Relaxed structures from a DFT study of a free-standing 1.1 nm thick (111) film of Rh (Fm-3m); 5 atomic layers, with 8 Cl atoms/nm² adsorbed in an ordered layer on the top face

They can include metastable forms, forms that only their symmetry keeps from distorting, and reference structures, such as a clean host or a free molecule. Many lattices were held, and may come from another functional.

A film (1 Cl and 10 Rh atoms), relaxed in PBEsol:
11
Lattice="4.0353 2.3298 0 -1.3451 2.3298 0 0 0 23.8" pbc="T T F"
Rh 1.357 0.785 7.586
Rh 2.698 3.111 7.59
Rh 0.014 0.009 9.72
Rh 1.351 2.334 9.722
Rh 0.003 1.554 11.902
Rh 1.347 3.883 11.866
Rh 0.001 3.107 14.065
Rh 2.691 3.106 14.068
Rh -1.331 2.336 16.242
Rh 1.362 2.338 16.169
Cl 2.668 4.645 18.486

A film (1 Cl and 10 Rh atoms), relaxed in PBEsol:
11
Lattice="4.0353 2.3298 0 -1.3451 2.3298 0 0 0 23.8" pbc="T T F"
Rh 0.029 3.04 7.58
Rh 2.725 3.043 7.576
Rh 1.38 2.267 9.71
Rh 2.718 4.592 9.711
Rh 0.022 1.483 11.856
Rh 1.369 3.814 11.89
Rh 0.034 3.043 14.062
Rh 2.727 3.046 14.051
Rh -1.293 2.278 16.163
Rh 1.389 2.273 16.226
Cl 1.622 2.406 18.453

A film (1 Cl and 10 Rh atoms), relaxed in PBEsol:
11
Lattice="4.0353 2.3298 0 -1.3451 2.3298 0 0 0 23.8" pbc="T T F"
Rh -0.014 3.098 7.578
Rh 2.689 3.105 7.571
Rh -1.345 2.329 9.704
Rh 1.341 2.327 9.71
Rh -0.003 1.551 11.87
Rh 1.352 3.886 11.862
Rh 2.679 3.1 14.014
Rh -0.009 3.101 14.094
Rh -1.338 2.334 16.181
Rh 1.296 2.301 16.215
Cl 1.477 3.958 18.052

A film (1 Cl and 10 Rh atoms), relaxed in r2SCAN:
11
Lattice="4.0353 2.3298 0 -1.3451 2.3298 0 0 0 23.8" pbc="T T F"
Rh -0.014 3.098 7.527
Rh 2.688 3.105 7.518
Rh 1.34 2.327 9.686
Rh 2.689 4.658 9.669
Rh 0.002 1.554 11.863
Rh 1.356 3.889 11.852
Rh 2.68 3.1 14.022
Rh -0.009 3.101 14.115
Rh -1.341 2.332 16.219
Rh 1.294 2.3 16.249
Cl 1.474 3.957 18.133

A film (1 Cl and 10 Rh atoms), relaxed in PBEsol:
11
Lattice="4.0353 2.3298 0 -1.3451 2.3298 0 0 0 23.8" pbc="T T F"
Rh 0.023 3.119 7.569
Rh 2.706 3.115 7.57
Rh -1.322 2.342 9.701
Rh 1.37 2.344 9.701
Rh 0.029 1.569 11.863
Rh 1.366 3.895 11.863
Rh 0.043 3.131 14.023
Rh 2.718 3.122 14.056
Rh -1.322 2.343 16.179
Rh 1.393 2.357 16.211
Cl -0.224 2.976 18.116

A film (1 Cl and 10 Rh atoms), relaxed in r2SCAN:
11
Lattice="4.0353 2.3298 0 -1.3451 2.3298 0 0 0 23.8" pbc="T T F"
Rh 0.035 3.126 7.514
Rh 2.716 3.121 7.516
Rh -1.316 2.346 9.673
Rh 1.376 2.347 9.667
Rh 1.37 3.897 11.85
Rh 0.032 1.571 11.854
Rh 0.047 3.133 14.03
Rh 2.724 3.125 14.075
Rh -1.305 2.352 16.216
Rh 1.406 2.364 16.23
Cl -0.303 2.931 18.228

A film (1 Cl and 10 Rh atoms, net moment 1 μB), relaxed in r2SCAN:
11
Lattice="4.0353 2.3298 0 -1.3451 2.3298 0 0 0 23.8" pbc="T T F"
Rh 0.035 3.126 7.513
Rh 2.716 3.121 7.513
Rh -1.316 2.346 9.673
Rh 1.376 2.347 9.668
Rh 0.032 1.571 11.858
Rh 1.37 3.897 11.85
Rh 0.047 3.133 14.028
Rh 2.723 3.125 14.074
Rh -1.305 2.352 16.217
Rh 1.406 2.364 16.229
Cl -0.304 2.931 18.228
